Relaxed surfaces of NiB (Cmcm)

Miller indices refer to the conventional cell with roughly a = 2.9 Å, b = 7.4 Å, c = 3.0 Å. A slab's termination, or an adsorbate's site, needn't be the most stable one. Unless it was free, the lattice is the bulk crystal's, which may come from another functional.

A (331) slab (24 B and 24 Ni atoms), relaxed in r2SCAN:
48
Lattice="3.9341 0 0 -1.0815 9.2953 0 0 0 24.8819" pbc="T T F"
Ni 1.827 1.495 7.408
B -0.131 1.868 7.642
B 0.226 0.238 7.697
B 0.921 3.24 7.793
Ni 0.762 8.282 8.087
Ni 2.852 3.479 8.428
B 2.769 8.149 8.575
Ni 0.9 5.015 8.777
B -0.125 6.831 9.17
B 2.874 5.336 9.33
Ni 2.962 0.672 9.38
Ni 0.946 2.344 9.714
Ni 1.821 7.034 9.983
B -0.113 4.047 10.247
B 2.898 2.496 10.362
Ni -0.128 8.653 10.497
Ni 1.866 4.268 11.024
B -0.048 1.152 11.113
B 1.82 8.913 11.163
Ni -0.108 5.89 11.274
Ni 1.872 1.379 11.865
B 2.745 7.604 11.928
B 1.828 6.087 12.028
Ni -0.078 3.049 12.171
Ni 0.768 7.825 12.711
B 2.795 4.787 12.854
Ni 3.833 0.2 13.017
B 1.878 3.271 12.954
Ni 0.798 4.985 13.608
B 2.804 1.961 13.719
B 1.819 0.427 13.769
Ni 2.757 6.606 13.858
Ni 0.817 2.222 14.385
B 1.725 8.379 14.52
B 0.802 6.828 14.635
Ni 2.803 3.84 14.898
Ni -0.257 8.53 15.168
Ni 2.743 0.908 15.502
B 1.749 5.538 15.552
B 0.815 4.044 15.712
Ni -0.211 5.859 16.105
B 1.854 2.726 16.307
Ni 1.772 7.396 16.454
Ni -0.072 2.593 16.795
B -0.232 7.634 17.089
B 1.545 1.341 17.185
B 0.82 9.007 17.24
Ni 3.878 0.084 17.474

A (150) slab (16 B and 16 Ni atoms), relaxed in r2SCAN:
32
Lattice="2.9639 0 0 0 8.1569 0 0 0 24.015" pbc="T T F"
B 0.741 6.233 7.05
Ni 2.223 4.858 7.299
B 2.223 6.914 7.301
Ni 0.741 8.122 7.825
B 0.741 3.672 8.274
Ni 2.223 2.178 8.483
Ni 0.741 5.622 9.149
B 2.223 4.132 9.182
B 0.741 1.065 9.52
Ni 2.223 7.682 9.787
Ni 0.741 3.066 10.372
B 2.223 1.53 10.467
B 0.741 6.64 10.886
Ni 2.223 5.022 11.095
Ni 0.741 0.507 11.646
B 2.223 7.08 11.784
B 0.741 4.017 12.231
Ni 2.223 2.434 12.369
Ni 0.741 6.076 12.92
B 2.223 4.458 13.129
B 0.741 1.411 13.548
Ni 2.223 8.032 13.643
Ni 0.741 3.416 14.228
B 2.223 1.876 14.495
B 0.741 6.966 14.833
Ni 2.223 5.475 14.866
Ni 0.741 0.762 15.532
B 2.223 7.426 15.741
Ni 2.223 2.976 16.19
B 0.741 4.183 16.714
Ni 0.741 6.24 16.716
B 2.223 4.865 16.965

A (113) slab (24 B and 24 Ni atoms), relaxed in r2SCAN:
48
Lattice="3.9341 0 0 0.6896 8.6513 0 0 0 24.5279" pbc="T T F"
B 0.803 5.559 7.195
Ni 3.803 3.626 7.297
B 1.823 4.244 7.257
Ni 3.633 8.533 7.513
B 3.866 1.661 7.83
Ni 2.75 6.034 7.954
Ni 1.864 2.33 8.146
B 0.827 6.995 8.06
B 2.749 4.173 8.855
Ni 0.955 0.114 8.962
B 2.889 0.83 9.179
Ni 0.794 4.949 9.243
B 1.707 6.794 9.691
Ni 3.839 2.619 9.849
Ni 3.637 7.492 9.998
B 1.846 3.359 10.123
B 3.842 0.668 10.703
Ni 2.757 5.223 10.809
Ni 1.849 1.402 10.981
B 0.765 5.967 11.045
B 2.781 3.222 11.634
Ni 1.693 7.75 11.666
Ni 0.778 3.959 11.88
B 3.631 8.461 11.96
Ni 3.845 1.646 12.648
B 1.683 5.795 12.568
B 1.842 2.383 12.894
Ni 3.621 6.507 12.861
Ni 2.775 4.203 13.547
B 4.549 8.289 13.482
Ni 1.867 0.382 13.719
B 0.781 4.937 13.825
B 2.778 2.246 14.405
Ni 1.676 6.765 14.53
Ni 0.784 2.986 14.679
B 3.606 7.462 14.837
Ni 3.83 0.656 15.285
B 1.735 4.775 15.349
Ni 3.668 5.492 15.566
B 1.875 1.432 15.673
Ni 2.76 3.275 16.382
B 4.486 7.261 16.468
Ni 2.563 8.222 16.574
B 0.757 3.944 16.698
Ni 1.68 5.723 17.015
Ni 0.82 1.979 17.231
B 3.821 0.046 17.333
B 2.801 1.361 17.271

A (261) slab (24 B and 24 Ni atoms), relaxed in r2SCAN:
48
Lattice="5.7006 0 0 -2.2392 6.2157 0 0 0 24.0686" pbc="T T F"
B 3.001 1.279 7.022
Ni 1.53 2.675 7.221
Ni 4.969 1.298 7.418
B 3.582 2.831 7.367
B 1.421 6.021 7.401
B 0.818 4.564 7.876
Ni -0.59 6.209 7.933
Ni 2.871 4.642 8.098
B 0.728 1.711 8.746
Ni -0.684 3.399 8.679
B 1.448 3.421 9.078
Ni 2.909 1.845 9.162
B -1.457 5.127 9.568
Ni 5.031 0.442 9.735
B 1.458 0.546 9.931
Ni 0.657 5.186 9.945
B 4.273 2.297 10.557
Ni 2.757 3.891 10.609
Ni 0.691 2.378 10.794
B -0.809 3.944 10.796
B 2.025 5.67 11.432
Ni 2.774 1.009 11.498
B 4.906 1.1 11.718
Ni -1.531 5.759 11.687
B 2.017 2.851 12.351
Ni 0.514 4.408 12.382
Ni 4.149 2.943 12.57
B 2.659 4.497 12.636
B 2.032 0.007 13.273
Ni 0.531 1.573 13.274
Ni 4.165 0.06 13.46
B 2.65 1.654 13.512
B -0.236 3.406 14.137
Ni -1.674 4.982 14.123
Ni 1.892 3.51 14.334
B 0.44 5.041 14.5
Ni 4.014 2.107 14.907
B 5.475 0.531 14.99
B 0.495 2.24 15.322
Ni 1.906 0.552 15.39
Ni 1.813 5.525 15.971
Ni -0.427 3.959 16.135
B -1.835 5.603 16.193
B 3.341 1.121 16.702
Ni 1.954 2.654 16.651
B 3.263 4.146 16.668
Ni -0.308 1.277 16.848
B 3.922 2.673 17.046

A (170) slab (22 B and 22 Ni atoms), relaxed in r2SCAN:
44
Lattice="2.9639 0 0 0 10.8441 0 0 0 24.8447" pbc="T T F"
B 0.741 1.123 7.093
Ni 2.223 10.57 7.179
B 2.223 1.768 7.431
B 0.741 9.294 8.008
Ni 0.741 2.904 8.093
Ni 2.223 7.802 8.097
B 0.741 6.533 8.944
Ni 2.223 5.024 8.99
B 2.223 9.647 8.979
Ni 0.741 0.283 9.107
B 0.741 3.798 9.905
B 2.223 6.873 9.9
Ni 2.223 2.237 9.998
Ni 0.741 8.445 10.028
B 2.223 4.151 10.895
B 0.741 1.076 10.971
Ni 0.741 5.695 10.972
Ni 2.223 10.315 10.97
B 2.223 1.408 11.916
Ni 2.223 7.558 11.896
Ni 0.741 2.991 11.961
B 0.741 9.163 11.952
Ni 0.741 0.256 12.948
Ni 2.223 4.822 12.883
B 0.741 6.405 12.928
B 2.223 9.494 12.893
Ni 2.223 2.118 13.873
B 0.741 3.662 13.95
B 2.223 6.737 13.873
Ni 0.741 8.342 13.875
Ni 0.741 5.576 14.847
Ni 2.223 10.213 14.817
B 0.741 0.941 14.945
B 2.223 4.015 14.939
Ni 2.223 7.53 15.737
B 2.223 1.28 15.9
Ni 0.741 2.789 15.855
B 0.741 9.01 15.866
Ni 0.741 0.011 16.748
Ni 2.223 4.909 16.752
B 2.223 9.364 16.837
B 0.741 6.045 17.414
Ni 0.741 8.087 17.665
B 2.223 6.69 17.752
